Relaxed crystal structures

Hg4TeSe2S (I-42m), relaxed in r2SCAN+rVV10:
{"group": "I-42m", "cell": {"a": 6.181, "c": 12.323}, "sites": [["Hg", "8i", 0.2331, 0.2331, 0.374], ["Te", "2a", 0, 0, 0], ["Se", "4d", 0, 0.5, 0.25], ["S", "2b", 0, 0, 0.5]]}

Pr2TeS (R3m), relaxed in r2SCAN+rVV10:
{"group": "R3m", "cell": {"a": 4.198, "c": 22.218}, "sites": [["Pr", "3a", 0, 0, 0], ["Pr", "3a", 0, 0, 0.1933], ["Te", "3a", 0, 0, 0.4296], ["S", "3a", 0, 0, 0.5988]]}

TlNb6Te3S5 (P-6), relaxed in r2SCAN+rVV10:
{"group": "P-6", "cell": {"a": 10.004, "c": 3.474}, "sites": [["Tl", "1a", 0, 0, 0], ["Nb", "3j", 0.4859, 0.1226, 0], ["Nb", "3k", 0.1055, 0.6048, 0.5], ["Te", "3k", 0.0545, 0.3049, 0.5], ["S", "1c", "1/3", "2/3", 0], ["S", "1f", "2/3", "1/3", 0.5], ["S", "3j", 0.3662, 0.3108, 0]]}

La3TeS2 (P-3m1), relaxed in r2SCAN+rVV10:
{"group": "P-3m1", "cell": {"a": 4.273, "c": 10.578}, "sites": [["La", "1a", 0, 0, 0], ["La", "2d", "1/3", "2/3", 0.3025], ["Te", "1b", 0, 0, 0.5], ["S", "2d", "1/3", "2/3", 0.8458]]}

Ti3TeS5 (P3m1), relaxed in r2SCAN+rVV10:
{"group": "P3m1", "cell": {"a": 3.461, "c": 17.822}, "sites": [["Ti", "1a", 0, 0, 0], ["Ti", "1a", 0, 0, 0.319], ["Ti", "1a", 0, 0, 0.6332], ["Te", "1b", "1/3", "2/3", 0.7412], ["S", "1b", "1/3", "2/3", 0.0774], ["S", "1b", "1/3", "2/3", 0.3972], ["S", "1c", "2/3", "1/3", 0.2415], ["S", "1c", "2/3", "1/3", 0.5615], ["S", "1c", "2/3", "1/3", 0.9215]]}

K2TiTeS2 (Cmcm), relaxed in r2SCAN+rVV10:
{"group": "Cmcm", "cell": {"a": 11.417, "b": 9.131, "c": 6.497}, "sites": [["K", "8g", 0.1687, 0.1876, 0.25], ["Ti", "4c", 0, 0.5703, 0.25], ["Te", "4c", 0, 0.8532, 0.25], ["S", "8e", 0.3577, 0, 0]]}

Rb2TiTeS2 (Cmcm), relaxed in r2SCAN+rVV10:
{"group": "Cmcm", "cell": {"a": 11.829, "b": 9.429, "c": 6.542}, "sites": [["Rb", "8g", 0.1666, 0.1841, 0.25], ["Ti", "4c", 0, 0.5682, 0.25], ["Te", "4c", 0, 0.8438, 0.25], ["S", "8e", 0.3635, 0, 0]]}

Hg2TeS (R3m), relaxed in r2SCAN+rVV10:
{"group": "R3m", "cell": {"a": 4.389, "c": 21.607}, "sites": [["Hg", "3a", 0, 0, 0], ["Hg", "3a", 0, 0, 0.4837], ["Te", "3a", 0, 0, 0.614], ["S", "3a", 0, 0, 0.1171]]}

Ta6Nb3Te2S3 (P21/m), relaxed in r2SCAN+rVV10:
{"group": "P2_1/m", "cell": {"a": 12.253, "b": 3.42, "c": 13.582, "beta": 112.46}, "sites": [["Ta", "2e", 0.0194, 0.25, 0.0911], ["Ta", "2e", 0.1769, 0.25, 0.9517], ["Ta", "2e", 0.2507, 0.25, 0.3104], ["Ta", "2e", 0.7826, 0.25, 0.8665], ["Ta", "2e", 0.8345, 0.25, 0.2201], ["Ta", "2e", 0.9532, 0.25, 0.7344], ["Nb", "2e", 0.0565, 0.25, 0.4382], ["Nb", "2e", 0.4066, 0.25, 0.9119], ["Nb", "2e", 0.4205, 0.25, 0.1526], ["Te", "2e", 0.5545, 0.25, 0.6662], ["Te", "2e", 0.7426, 0.25, 0.519], ["S", "2e", 0.1071, 0.25, 0.6354], ["S", "2e", 0.6389, 0.25, 0.2332], ["S", "2e", 0.6614, 0.25, 0.9888]]}

Y2TeS (R3m), relaxed in r2SCAN+rVV10:
{"group": "R3m", "cell": {"a": 4.012, "c": 21.282}, "sites": [["Y", "3a", 0, 0, 0], ["Y", "3a", 0, 0, 0.1949], ["Te", "3a", 0, 0, 0.43], ["S", "3a", 0, 0, 0.6003]]}

Tb4TeS3 (P63/mmc), relaxed in r2SCAN+rVV10:
{"group": "P6_3/mmc", "cell": {"a": 3.972, "c": 26.722}, "sites": [["Tb", "4e", 0, 0, 0.1723], ["Tb", "4f", "1/3", "2/3", 0.0613], ["Te", "2c", "1/3", "2/3", 0.25], ["S", "2a", 0, 0, 0], ["S", "4f", "1/3", "2/3", 0.6169]]}

Ho5TeS4 (R-3m), relaxed in r2SCAN+rVV10:
{"group": "R-3m", "cell": {"a": 3.931, "c": 48.658}, "sites": [["Ho", "3a", 0, 0, 0], ["Ho", "6c", 0, 0, 0.2089], ["Ho", "6c", 0, 0, 0.3974], ["Te", "3b", 0, 0, 0.5], ["S", "6c", 0, 0, 0.0947], ["S", "6c", 0, 0, 0.3017]]}
